Relaxed structures from a DFT study of a Si vacancy near the interface of SiO2 on Si(110)

They can include metastable forms and reference structures, such as a clean host or a free molecule. Learned potentials proposed many of the starting structures, and made any amorphous part.

A periodic cell (H6O73Si151, charge -2), relaxed in HSE06:
230
Lattice="10.8886 0 0 0 11.5491 0 -0.1241 0.8352 31.0585" pbc="T T T"
Si 1.485 4.092 0.601
Si 1.467 0.32 0.708
Si 7.894 2.172 0.724
Si 2.829 6.05 0.74
Si 7.92 6.094 0.692
Si 1.4 7.902 0.737
Si 2.874 2.201 0.846
Si 2.687 9.873 0.804
Si 6.584 0.225 0.901
Si 6.634 4.143 0.909
Si 6.637 8.042 0.916
Si 8.019 9.938 0.861
Si 10.868 4.121 2.506
Si 9.465 6.047 2.514
Si 10.848 0.309 2.577
Si 9.447 2.21 2.555
Si 10.831 7.965 2.602
Si 9.488 9.915 2.678
Si 5.31 0.261 2.831
Si 5.366 4.129 2.843
Si 4.022 6.042 2.764
Si 5.332 8 2.837
Si 3.951 9.897 2.786
Si 4.018 2.217 2.859
Si 8.135 6.052 4.528
Si 1.231 0.3 4.6
Si 6.771 0.285 4.647
Si 8.146 2.207 4.605
Si 1.224 4.127 4.56
Si 2.594 6.047 4.619
Si 1.248 7.973 4.58
Si 8.128 9.906 4.622
Si 2.586 2.216 4.679
Si 6.786 4.127 4.664
Si 6.761 7.979 4.674
Si 2.576 9.913 4.66
Si 5.368 0.291 6.535
Si 5.372 4.132 6.538
Si 10.788 4.11 6.528
Si 3.98 6.034 6.531
Si 9.46 6.053 6.486
Si 10.811 7.978 6.519
Si 9.469 9.911 6.547
Si 10.789 0.31 6.56
Si 3.989 2.213 6.561
Si 9.403 2.207 6.645
Si 5.341 7.982 6.572
Si 3.975 9.934 6.559
Si 6.743 0.309 8.428
Si 6.745 4.107 8.425
Si 8.101 6.043 8.411
Si 1.329 7.986 8.416
Si 1.182 0.348 8.55
Si 2.625 2.214 8.481
Si 1.189 4.086 8.519
Si 2.612 6.011 8.458
Si 6.76 7.982 8.452
Si 8.1 9.922 8.453
Si 2.607 9.963 8.493
Si 8.11 2.208 8.693
Si 4.067 2.203 10.341
Si 5.423 4.141 10.344
Si 4.057 6.055 10.319
Si 9.528 6.059 10.301
Si -0.02 7.983 10.323
Si 9.524 9.907 10.341
Si 5.405 7.982 10.364
Si 4.053 9.91 10.353
Si 5.424 11.816 10.351
Si 10.625 0.433 10.506
Si 10.634 3.982 10.465
Si 8.869 2.205 11.27
Si 7.052 3.974 12.037
Si 7.038 0.428 12.06
Si 2.68 2.208 12.227
Si 1.344 4.159 12.191
Si 2.721 6.06 12.225
Si 8.143 6.058 12.181
Si 1.365 7.986 12.243
Si 8.145 9.906 12.222
Si 1.342 11.809 12.229
Si 6.804 7.989 12.272
Si 2.719 9.907 12.271
Si 9.582 2.196 13.754
Si 4.164 2.18 14.048
Si 5.586 4.054 13.969
Si 5.581 11.867 13.981
Si 0.02 4.105 14.112
Si 4.199 6.02 14.053
Si 9.544 6.053 14.077
Si 9.539 9.909 14.133
Si 0.004 7.982 14.158
Si 5.45 7.994 14.187
Si 4.144 9.95 14.155
Si 0.021 11.844 14.154
Si 8.315 2.203 15.782
Si 1.545 4.097 15.902
Si 6.869 4.072 15.936
Si 2.809 6.043 15.947
Si 8.116 6.056 15.937
Si 2.868 2.16 15.998
Si 8.12 9.914 16.015
Si 6.856 11.882 15.954
Si 1.396 7.968 16.072
Si 2.755 9.918 16.105
Si 1.401 11.855 16.061
Si 6.747 7.993 16.166
Si 9.697 2.34 17.75
Si 9.571 5.939 17.73
Si 0.243 4.193 17.775
Si 4.21 2.183 17.941
Si 5.551 4.101 17.898
Si 4.096 5.954 17.895
Si 10.749 7.969 17.912
Si 9.479 9.977 17.9
Si 5.538 11.797 17.913
Si 0.014 11.841 17.967
Si 5.305 7.937 18.122
Si 4.036 9.998 18.108
O 8.642 2.763 18.964
H 3.321 2.208 19.142
O 8.71 5.51 19.089
O 6.458 4.156 19.292
O 1.005 4.325 19.256
O 3.181 5.826 19.264
O 8.637 10.099 19.334
O 6.502 11.671 19.254
O 0.87 11.653 19.374
O 3.166 10.357 19.492
Si 8.042 4.126 19.6
O 6.08 7.652 19.581
Si 1.941 5.306 20.138
Si 0.344 7.925 20.189
Si 7.492 10.829 20.196
Si 1.788 10.689 20.292
O 1.129 6.587 20.692
O 1.109 9.275 20.666
H 9.927 7.921 20.878
Si 6.128 8.183 21.091
O 6.724 9.683 21.052
O 8.364 4.058 21.172
O 8.093 11.877 21.28
O 2.466 4.505 21.436
O 1.926 11.443 21.718
O 4.658 8.25 21.791
O 6.973 7.197 22.087
O 4.908 3.924 22.315
O 3.022 2.089 22.356
Si 3.31 3.669 22.49
Si 8.718 4.557 22.642
Si 7.679 0.795 22.765
O 6.566 1.959 22.776
O 9.166 6.119 22.757
Si 2.029 0.954 22.924
O 9.928 3.688 23.245
Si 6.049 3.377 23.33
Si 8.096 7.227 23.267
O 0.652 1.645 23.437
Si 4.463 8.337 23.391
O 7.332 4.349 23.48
O 8.43 8.816 23.457
O 7.013 11.111 23.536
O 8.98 1.257 23.58
O 3.243 9.302 23.768
Si 10.163 2.266 23.979
O 2.917 4.039 24.029
O 4.079 6.875 23.996
O 5.841 8.878 24.062
Si 7.246 9.676 24.191
O 2.65 11.776 24.239
H 0.445 9.135 24.519
O 0.811 10.011 24.634
O 5.327 3.271 24.79
O 7.836 6.796 24.832
Si 2.402 10.263 24.758
Si 3.878 3.786 25.315
Si 3.576 6.691 25.528
O 10.071 2.519 25.588
O 1.973 6.947 25.66
O 7.622 9.924 25.742
O 10.262 7.123 25.964
O 3.981 5.221 26.064
Si 8.779 6.451 26.106
O 9.029 4.857 26.169
O 3.248 2.68 26.297
O 2.899 10.035 26.289
H 6.653 12.233 26.256
O 4.34 7.822 26.376
Si 9.444 3.421 26.782
Si 0.786 7.034 26.756
Si 6.789 10.872 26.774
O 5.346 10.217 26.98
Si 4.08 9.256 27.077
O 8.081 7.024 27.445
O 8.132 2.788 27.5
O 1.383 1.308 27.635
Si 2.658 2.289 27.741
O 0.875 5.775 27.732
O 0.99 8.316 27.699
O 10.495 3.587 28.002
O 7.509 10.892 28.213
O 9.881 12.03 28.421
O 2.188 3.646 28.49
O 3.767 1.514 28.625
Si 0.801 4.461 28.642
O 3.851 8.882 28.635
O 9.689 9.437 28.557
O 7.386 4.955 28.759
Si 7.383 6.552 28.826
Si 0.559 12.121 28.814
O 5.925 2.868 28.942
Si 7.453 3.361 28.862
O 5.865 7.116 28.901
Si 0.363 9.184 28.894
O 1.126 10.61 28.95
Si 8.929 10.816 28.933
Si 4.725 7.983 29.673
Si 4.783 2.075 29.752
O 8.244 7.005 30.13
O 0.69 1.317 30.24
O 8.292 2.934 30.187
O 0.563 4.835 30.191
O 0.489 8.51 30.347
O 3.709 7.012 30.473
O 8.777 10.887 30.527
O 5.494 0.907 30.603
O 3.94 3.026 30.745
O 5.487 8.983 30.677
H 3.498 10.716 30.714
H 5.562 5.02 30.825

A periodic cell (H6O73Si151, charge -1, net moment 1 μB), relaxed in HSE06:
230
Lattice="10.8886 0 0 0 11.5491 0 -0.1241 0.8352 31.0585" pbc="T T T"
Si 1.564 4.094 0.561
Si 1.555 0.314 0.664
Si 7.984 2.169 0.672
Si 2.912 6.045 0.716
Si 8.012 6.093 0.673
Si 1.489 7.9 0.724
Si 2.951 2.204 0.817
Si 2.777 9.869 0.767
Si 8.106 9.936 0.847
Si 6.671 0.228 0.893
Si 6.734 4.141 0.919
Si 6.728 8.041 0.89
Si 0.069 0.298 2.534
Si 9.564 2.2 2.461
Si 0.083 4.119 2.465
Si 9.574 6.047 2.488
Si 0.067 7.956 2.612
Si 4.121 6.036 2.734
Si 4.047 9.892 2.748
Si 9.598 9.905 2.655
Si 5.397 0.258 2.83
Si 4.104 2.213 2.834
Si 5.425 7.994 2.806
Si 5.456 4.122 2.853
Si 1.354 0.289 4.542
Si 8.239 2.194 4.467
Si 1.351 4.125 4.5
Si 8.228 6.042 4.486
Si 6.87 0.281 4.644
Si 2.749 6.017 4.623
Si 1.392 7.962 4.597
Si 6.864 7.969 4.63
Si 8.22 9.9 4.58
Si 2.713 2.21 4.68
Si 6.894 4.111 4.668
Si 2.718 9.919 4.651
Si 9.572 2.205 6.394
Si -0.008 4.14 6.429
Si -0.011 0.269 6.464
Si 4.173 5.969 6.538
Si 9.522 6.06 6.456
Si -0.005 7.972 6.487
Si 5.441 7.963 6.515
Si 9.525 9.893 6.52
Si 4.157 9.955 6.54
Si 5.607 0.329 6.643
Si 4.156 2.197 6.56
Si 5.64 4.039 6.665
Si 1.326 0.291 8.39
Si 2.707 2.207 8.411
Si 1.32 4.119 8.372
Si 2.712 6.028 8.387
Si 8.134 6.062 8.377
Si 1.375 7.974 8.389
Si 6.77 7.971 8.427
Si 2.709 9.915 8.408
Si 8.114 9.888 8.413
Si 7.059 0.428 8.579
Si 7.102 3.966 8.609
Si 8.902 2.235 9.774
Si 10.635 0.408 10.153
Si 10.653 4.02 10.157
Si 4.073 2.193 10.316
Si 5.446 4.121 10.303
Si 4.061 6.035 10.299
Si 9.516 6.08 10.261
Si -0.004 7.986 10.307
Si 5.393 7.974 10.338
Si 4.044 9.907 10.333
Si 9.509 9.894 10.285
Si 5.432 11.807 10.291
Si 8.051 2.2 12.036
Si 1.211 4.095 12.081
Si 1.192 11.873 12.097
Si 2.618 2.202 12.169
Si 6.735 4.137 12.243
Si 2.629 6.013 12.167
Si 8.115 6.056 12.165
Si 1.326 7.981 12.234
Si 2.612 9.949 12.203
Si 8.126 9.904 12.197
Si 6.734 11.809 12.226
Si 6.759 7.988 12.253
Si 9.461 2.197 13.949
Si 4.004 2.185 14.074
Si 5.345 4.119 14.131
Si 10.815 4.117 14.051
Si 4.009 6.061 14.086
Si 9.462 6.062 14.079
Si 5.339 8.001 14.15
Si 9.461 9.893 14.127
Si 5.358 11.826 14.123
Si 10.814 11.83 14.084
Si -0.058 7.976 14.151
Si 3.959 9.927 14.162
Si 8.169 2.204 15.912
Si 1.408 4.104 15.892
Si 8.016 6.058 15.931
Si 2.723 2.167 16.021
Si 6.742 4.091 16.011
Si 2.662 6.066 15.994
Si 8.023 9.905 16.001
Si 1.27 11.857 16.034
Si 6.739 11.861 16.018
Si 1.251 7.969 16.119
Si 6.635 7.992 16.14
Si 2.613 9.905 16.125
Si 9.444 5.938 17.749
Si 9.589 2.334 17.829
Si 0.126 4.198 17.795
Si 3.991 5.968 17.927
Si 9.362 9.968 17.902
Si 4.081 2.18 17.959
Si 5.426 4.101 17.966
Si 10.619 7.963 17.954
Si 5.419 11.796 17.963
Si 10.791 11.825 17.968
Si 5.226 7.939 18.123
Si 3.936 9.984 18.109
O 8.532 2.754 19.031
O 8.544 5.505 19.072
H 3.184 2.193 19.153
O 0.946 4.341 19.24
O 3.08 5.886 19.295
O 8.496 10.113 19.306
O 0.803 11.62 19.338
O 6.364 11.693 19.312
O 6.328 4.124 19.359
O 3.076 10.308 19.496
Si 7.919 4.124 19.642
O 6.026 7.677 19.565
Si 1.857 5.314 20.165
Si 0.238 7.92 20.231
Si 7.392 10.846 20.217
Si 1.706 10.673 20.293
O 1.011 6.571 20.723
O 1.007 9.274 20.684
H 9.816 7.93 20.905
Si 6.082 8.18 21.092
O 6.649 9.691 21.073
O 8.294 4.09 21.193
O 8.046 11.886 21.271
O 2.417 4.499 21.438
O 1.877 11.457 21.691
O 4.612 8.225 21.786
O 6.954 7.202 22.069
O 3.015 2.089 22.337
O 4.881 3.948 22.312
Si 3.286 3.672 22.491
Si 8.689 4.581 22.657
O 9.152 6.138 22.742
Si 7.657 0.819 22.762
O 6.561 1.996 22.756
Si 2.014 0.957 22.906
O 9.907 3.701 23.222
Si 8.084 7.252 23.25
Si 6.032 3.404 23.325
O 0.644 1.663 23.403
Si 4.443 8.335 23.39
O 8.404 8.844 23.414
O 7.309 4.382 23.502
O 6.985 11.142 23.538
O 8.973 1.268 23.557
O 3.216 9.289 23.767
Si 10.158 2.279 23.953
O 2.9 4.03 24.035
O 4.096 6.868 23.999
O 5.824 8.896 24.036
Si 7.227 9.697 24.17
O 2.634 11.767 24.211
H 0.396 9.16 24.691
O 0.797 10.027 24.657
O 5.318 3.273 24.781
O 7.862 6.83 24.822
Si 2.39 10.262 24.761
Si 3.875 3.785 25.315
Si 3.599 6.694 25.533
O 10.098 2.53 25.559
O 2 6.956 25.652
O 7.627 9.924 25.717
O 10.301 7.156 25.948
O 9.084 4.88 26.137
O 3.987 5.219 26.066
Si 8.821 6.473 26.083
O 3.274 2.669 26.298
O 2.916 10.038 26.283
H 6.71 12.248 26.269
O 4.366 7.829 26.374
Si 0.818 7.035 26.75
Si 9.482 3.438 26.752
Si 6.819 10.876 26.765
O 5.363 10.245 26.956
Si 4.108 9.269 27.067
O 8.162 2.804 27.45
O 8.135 7.032 27.431
O 1.426 1.291 27.621
Si 2.695 2.276 27.744
O 0.9 5.763 27.707
O 1.04 8.302 27.71
O 10.526 3.582 27.982
O 7.549 10.86 28.202
O 9.923 12.015 28.392
O 2.219 3.633 28.489
O 3.801 1.503 28.638
Si 0.834 4.452 28.622
O 3.908 8.901 28.633
O 9.735 9.418 28.553
O 7.41 4.957 28.734
Si 7.49 3.363 28.817
Si 7.438 6.553 28.806
Si 0.598 12.108 28.797
O 5.972 2.848 28.902
O 5.928 7.134 28.879
Si 0.408 9.173 28.9
Si 8.974 10.802 28.91
O 1.167 10.601 28.953
Si 4.843 2.067 29.739
Si 4.795 8 29.654
O 8.343 2.932 30.132
O 8.313 6.986 30.109
O 0.735 1.312 30.22
O 0.61 4.838 30.173
O 0.538 8.507 30.359
O 3.791 7.016 30.456
O 8.843 10.894 30.506
O 5.562 0.913 30.608
O 4.026 3.042 30.731
O 5.569 8.99 30.662
H 3.593 10.7 30.682
H 5.639 5.031 30.853

A periodic cell (H12O146Si303, charge +2), relaxed in HSE06:
461
Lattice="10.8886 11.5491 0 -10.8886 11.5491 0 -0.1241 0.8352 31.0585" pbc="T T T"
Si 1.53 4.093 0.543
Si 1.527 15.643 0.538
Si -2.929 6.085 0.65
Si -9.374 11.864 0.636
Si 1.508 11.864 0.634
Si 7.931 13.715 0.649
Si -2.927 17.642 0.648
Si 2.871 6.045 0.688
Si 1.445 7.897 0.686
Si -8.155 9.869 0.731
Si 2.727 9.867 0.729
Si -2.96 13.716 0.66
Si 2.867 17.597 0.686
Si 1.444 19.451 0.686
Si -2.826 9.928 0.814
Si 8.063 9.935 0.811
Si 2.91 13.749 0.784
Si -7.973 13.75 0.789
Si -4.204 8.035 0.87
Si 6.685 8.042 0.867
Si -4.258 11.766 0.859
Si 6.627 11.769 0.852
Si -4.207 15.691 0.872
Si 6.676 15.686 0.866
Si -1.379 2.203 2.45
Si 0.033 4.118 2.441
Si 0.027 15.671 2.437
Si 0.016 0.3 2.506
Si -1.367 6.04 2.458
Si 0.009 11.845 2.505
Si -1.378 13.752 2.467
Si -1.366 17.598 2.458
Si -0.001 7.954 2.562
Si -1.344 9.903 2.624
Si -0.001 19.515 2.562
Si -1.344 21.461 2.622
Si 4.077 6.042 2.709
Si -6.888 9.884 2.716
Si 3.995 9.886 2.712
Si 4.072 17.588 2.706
Si -5.508 7.992 2.788
Si 5.38 7.997 2.786
Si -5.541 11.802 2.788
Si 5.345 11.801 2.78
Si -6.825 13.759 2.808
Si 4.059 13.759 2.801
Si -5.482 15.672 2.802
Si 5.403 15.672 2.797
Si 1.29 4.128 4.479
Si -2.698 6.041 4.461
Si 1.305 7.959 4.538
Si -9.591 11.833 4.515
Si 1.297 11.833 4.504
Si -2.714 13.748 4.48
Si 8.187 13.747 4.457
Si 1.29 15.677 4.466
Si -2.703 17.604 4.458
Si 1.305 19.52 4.538
Si 2.664 6.037 4.565
Si -4.064 7.962 4.607
Si 6.824 7.982 4.606
Si -8.244 9.907 4.596
Si -2.71 9.891 4.556
Si 2.632 9.897 4.591
Si 8.183 9.904 4.555
Si -4.062 11.816 4.594
Si 6.821 11.822 4.582
Si -8.25 13.758 4.625
Si 2.634 13.757 4.621
Si -4.044 15.679 4.616
Si 6.839 15.671 4.605
Si 2.651 17.595 4.559
Si -1.389 2.197 6.42
Si -0.039 4.125 6.424
Si -1.393 6.046 6.427
Si -0.04 11.812 6.443
Si -0.046 15.689 6.409
Si -1.393 17.613 6.42
Si -0.034 0.278 6.456
Si 4.066 6.045 6.473
Si -5.471 7.964 6.498
Si -0.034 7.961 6.469
Si 5.416 7.979 6.498
Si -6.824 9.899 6.488
Si -1.383 9.886 6.484
Si 4.044 9.914 6.477
Si -5.452 11.841 6.486
Si 5.428 11.827 6.48
Si -1.366 13.747 6.458
Si -6.83 13.754 6.504
Si 4.065 13.753 6.483
Si -5.445 15.66 6.496
Si 5.435 15.673 6.492
Si 4.047 17.58 6.46
Si -0.033 19.527 6.468
Si -1.383 21.452 6.488
Si -2.807 13.749 8.328
Si 1.331 15.643 8.322
Si -2.762 17.621 8.34
Si 1.331 4.128 8.351
Si -2.756 6.047 8.355
Si 2.701 6.046 8.385
Si -4.128 7.958 8.421
Si 1.338 7.975 8.384
Si 6.76 7.991 8.421
Si -8.185 9.9 8.406
Si -2.761 9.877 8.386
Si 2.694 9.897 8.421
Si 8.133 9.902 8.396
Si -9.55 11.822 8.376
Si -4.109 11.802 8.443
Si 6.775 11.827 8.401
Si 1.331 11.859 8.355
Si 8.138 13.748 8.351
Si -8.196 13.751 8.406
Si 2.724 13.75 8.405
Si -4.105 15.696 8.45
Si 6.779 15.67 8.409
Si 2.697 17.602 8.398
Si 1.339 19.52 8.383
Si -1.387 2.197 10.27
Si -0.031 4.131 10.273
Si -1.394 6.059 10.273
Si 4.046 6.064 10.313
Si -0.007 7.975 10.313
Si 5.414 7.979 10.349
Si -6.844 9.883 10.341
Si -1.419 9.894 10.309
Si 4.054 9.909 10.339
Si 0.029 11.733 10.302
Si -10.914 11.818 10.297
Si -5.499 11.817 10.327
Si 5.424 11.822 10.323
Si -6.848 13.748 10.327
Si 4.067 13.748 10.327
Si -5.498 15.678 10.331
Si 5.425 15.672 10.328
Si 0.043 15.787 10.27
Si -1.427 17.61 10.271
Si 4.058 17.588 10.312
Si -0.006 19.524 10.312
Si -1.388 21.441 10.306
Si -5.474 7.971 10.351
Si 1.321 4.134 12.201
Si -2.741 6.051 12.201
Si 2.691 6.051 12.225
Si -2.736 9.878 12.247
Si 8.16 9.899 12.234
Si -9.568 11.811 12.231
Si -4.088 11.797 12.195
Si 6.791 11.813 12.23
Si -8.223 13.746 12.227
Si -2.759 13.739 12.194
Si 2.698 13.745 12.23
Si 8.144 13.743 12.193
Si -4.084 15.686 12.197
Si 1.326 15.654 12.224
Si 6.79 15.672 12.236
Si -2.748 17.621 12.211
Si 2.692 17.609 12.214
Si -4.112 7.968 12.274
Si 1.327 7.979 12.256
Si 6.776 7.999 12.273
Si -8.196 9.899 12.268
Si 2.691 9.893 12.256
Si 1.323 11.842 12.253
Si 1.327 19.523 12.257
Si -1.329 13.741 14.047
Si -1.369 2.191 14.091
Si -0.029 4.121 14.123
Si -1.391 6.055 14.117
Si 4.089 6.067 14.114
Si -5.463 11.833 14.134
Si 5.423 11.819 14.142
Si -6.821 13.731 14.104
Si 4.078 13.731 14.127
Si -5.469 15.647 14.135
Si -0.029 15.69 14.134
Si 5.413 15.662 14.144
Si -1.39 17.622 14.12
Si 4.075 17.608 14.128
Si -5.478 7.989 14.202
Si -0.02 7.967 14.191
Si 5.409 7.998 14.201
Si -6.846 9.901 14.206
Si -1.392 9.877 14.174
Si 4.028 9.913 14.218
Si -0.025 11.799 14.172
Si -0.02 19.532 14.192
Si -1.393 21.443 14.17
Si -0.024 23.365 14.16
Si 1.465 4.102 15.944
Si 1.471 15.655 15.95
Si -2.82 6.05 15.976
Si 2.724 6.057 16.016
Si -2.819 9.894 16.047
Si 8.073 9.905 16.048
Si -4.096 11.85 16.033
Si -2.684 13.749 15.977
Si 8.209 13.747 16.018
Si -4.096 15.644 16.031
Si 6.786 15.639 16.045
Si -2.825 17.611 15.974
Si 2.717 17.62 16.025
Si 1.303 7.959 16.15
Si -9.558 11.848 16.092
Si 1.332 11.848 16.101
Si 6.783 11.853 16.051
Si -8.11 13.713 16.054
Si 2.776 13.713 16.06
Si -4.195 7.977 16.19
Si 6.692 7.994 16.19
Si -8.213 9.904 16.162
Si 2.665 9.894 16.167
Si 1.303 19.52 16.153
Si 0.177 4.191 17.845
Si -1.387 5.933 17.79
Si 0.175 15.748 17.841
Si -1.387 17.493 17.787
Si -1.25 2.33 17.915
Si -1.473 9.956 17.947
Si -1.245 13.882 17.887
Si -1.473 21.517 17.949
Si 4.036 5.973 17.957
Si -0.212 7.955 17.994
Si -5.421 11.793 17.984
Si -0.054 11.819 18.023
Si 5.456 11.791 17.994
Si -6.753 13.726 17.989
Si 4.125 13.728 18.003
Si -5.424 15.653 17.992
Si 5.461 15.653 18
Si 4.032 17.523 17.965
Si -0.213 19.516 17.997
Si -0.044 23.372 18.026
Si -5.616 7.934 18.165
Si 5.269 7.937 18.163
Si -6.896 9.979 18.152
Si 3.981 9.978 18.157
O -2.3 5.506 19.097
O -2.311 14.313 19.065
O 8.599 14.309 19.117
O -2.3 17.06 19.093
H -7.659 13.733 19.174
H 3.213 13.737 19.182
O 0.994 4.336 19.279
O 3.103 5.901 19.3
O -2.343 10.094 19.34
O 8.54 10.107 19.339
O -4.443 11.696 19.297
O 6.428 11.697 19.314
O 0.992 15.883 19.275
O 3.091 17.463 19.303
O -10.027 11.61 19.379
O 0.848 11.618 19.378
O -4.51 15.681 19.366
O 6.379 15.672 19.371
O -7.753 10.317 19.525
O 3.113 10.305 19.526
O -4.816 7.666 19.591
O 6.07 7.67 19.588
Si -2.926 4.135 19.697
Si -2.925 15.685 19.682
Si 1.903 5.318 20.202
Si -3.451 10.843 20.244
Si 7.432 10.847 20.249
Si 1.897 16.866 20.203
Si 0.282 7.919 20.282
Si -9.12 10.67 20.342
Si 1.751 10.673 20.343
Si 0.287 19.471 20.284
O 1.048 9.274 20.72
O 1.08 20.812 20.715
O 1.051 6.569 20.757
O 1.035 18.109 20.761
H -1.041 7.929 20.928
H -1.033 19.503 20.936
Si -4.781 8.181 21.121
Si 6.105 8.181 21.12
O -4.227 9.698 21.075
O 6.665 9.696 21.079
O -2.585 4.13 21.246
O -2.557 15.655 21.225
O -2.806 11.888 21.287
O 8.078 11.891 21.293
O 2.483 16.05 21.448
O 2.48 4.504 21.453
O -8.957 11.46 21.726
O 1.924 11.466 21.723
O -6.258 8.223 21.791
O 4.627 8.224 21.789
O -3.903 7.207 22.086
O -3.91 18.751 22.083
O -5.959 15.503 22.335
O 4.932 15.505 22.343
O -7.827 13.643 22.353
O 3.064 13.643 22.355
Si -7.552 15.223 22.515
Si 3.339 15.224 22.516
Si -2.169 4.596 22.715
Si -2.163 16.14 22.697
O -1.708 6.154 22.792
Si -3.195 12.373 22.783
Si 7.692 12.373 22.79
O -4.287 13.552 22.773
O 6.603 13.554 22.786
O -1.71 17.701 22.772
Si -8.83 12.522 22.938
Si 2.058 12.523 22.938
O -0.943 3.707 23.242
O -0.94 15.259 23.244
Si -2.788 7.264 23.281
Si -2.79 18.807 23.273
O 0.687 1.679 23.421
Si -6.44 8.339 23.398
Si 4.445 8.338 23.396
O -2.47 8.855 23.445
O 0.688 13.231 23.425
Si -4.818 14.954 23.357
Si 6.07 14.956 23.37
O -2.474 20.399 23.441
O -3.876 11.15 23.55
O -3.541 15.93 23.538
O -3.541 4.38 23.565
O 7.01 11.147 23.553
O -1.87 12.817 23.56
O 9.019 12.812 23.568
O -7.67 9.293 23.765
O 3.215 9.291 23.763
Si -0.695 2.281 23.969
O 2.932 4.039 24.047
O 4.102 6.869 24.001
O -5.058 8.909 24.034
O 5.827 8.905 24.032
Si -0.695 13.832 23.969
O 2.928 15.592 24.045
O 4.105 18.42 24.003
Si -3.656 9.706 24.192
Si 7.231 9.701 24.19
O -8.219 11.777 24.24
O 2.671 11.775 24.237
H 0.381 9.197 24.648
O 0.794 10.059 24.624
H 0.383 20.744 24.639
O 0.795 21.607 24.62
O -3.046 6.839 24.843
Si -8.499 10.266 24.757
Si 2.389 10.265 24.757
O -5.545 14.822 24.807
O 5.335 14.82 24.815
O -3.043 18.379 24.834
Si -6.99 15.342 25.333
Si 3.889 15.344 25.334
Si 3.605 6.694 25.535
Si 3.603 18.246 25.536
O -0.777 2.53 25.575
O -0.783 14.076 25.576
O 2.001 18.507 25.648
O 2.004 6.951 25.652
O -3.285 9.933 25.745
O 7.602 9.925 25.743
O -0.595 7.148 25.94
O -0.597 18.693 25.94
O -1.819 4.878 26.14
O 4.005 5.227 26.082
Si -2.075 6.471 26.088
O -1.824 16.423 26.14
O 3.996 16.777 26.084
Si -2.077 18.016 26.084
O -8.009 10.024 26.287
O 2.884 10.024 26.285
H -4.207 12.262 26.28
H 6.679 12.256 26.267
O -7.615 14.229 26.306
O 3.257 14.232 26.303
O -6.523 7.837 26.374
O 4.368 7.836 26.372
Si 0.812 7.03 26.736
Si 0.811 18.579 26.734
Si -1.419 3.437 26.751
Si -4.107 10.89 26.776
Si 6.784 10.888 26.771
Si -1.421 14.983 26.752
O -5.564 10.265 26.97
O 5.328 10.262 26.974
Si -6.806 9.272 27.064
Si 4.085 9.27 27.063
O -2.758 7.031 27.438
O -2.744 14.349 27.449
O 8.142 14.352 27.44
O -2.762 18.576 27.434
O -9.489 12.843 27.605
O 1.391 12.841 27.606
O 0.894 5.762 27.703
O 1.018 8.302 27.697
Si -8.219 13.826 27.734
Si 2.662 13.824 27.733
O 0.899 17.308 27.696
O 1.015 19.848 27.699
O -0.392 3.584 27.996
O -0.392 15.133 27.995
O -3.388 10.871 28.223
O 7.506 10.881 28.216
O -1.005 12.017 28.378
O 9.891 12.023 28.378
O 2.193 3.624 28.502
O -1.19 9.419 28.533
O 2.189 15.169 28.507
O -1.189 20.974 28.53
Si 0.812 4.453 28.614
O -7.02 8.895 28.629
O 3.868 8.891 28.627
O -7.12 13.045 28.633
O 3.763 13.041 28.627
Si 0.811 16.003 28.612
O -3.504 4.955 28.745
Si -3.472 6.551 28.796
Si -10.322 12.111 28.773
Si 0.559 12.109 28.773
Si -3.416 14.908 28.811
Si 7.465 14.909 28.799
O -3.497 16.503 28.754
Si -3.47 18.1 28.796
O -4.98 7.135 28.883
Si 0.372 9.173 28.872
Si -1.948 10.801 28.896
Si 8.944 10.809 28.892
O -4.935 14.393 28.907
O 5.945 14.395 28.894
O -4.979 18.682 28.884
Si 0.371 20.725 28.871
O 1.131 22.153 28.95
O 1.127 10.603 28.954
Si -6.13 7.991 29.637
Si 4.76 7.99 29.636
Si -6.074 13.61 29.719
Si 4.811 13.609 29.71
O -2.601 6.988 30.106
O -2.569 14.475 30.138
O 8.312 14.473 30.125
O -2.599 18.543 30.105
O 0.577 4.843 30.168
O -10.192 12.866 30.204
O 0.687 12.865 30.203
O 0.573 16.399 30.165
O 0.494 8.498 30.334
O 0.491 20.055 30.336
O 3.761 7 30.445
O 3.757 18.55 30.443
O -2.06 10.884 30.502
O 8.828 10.89 30.498
O -5.367 12.445 30.589
O 5.523 12.445 30.577
O -5.381 8.983 30.666
O 5.509 8.986 30.663
H -7.33 10.705 30.656
H 3.553 10.707 30.655
O -6.881 14.581 30.73
O 4.003 14.576 30.725
H -5.305 16.576 30.814
H 5.584 16.575 30.802
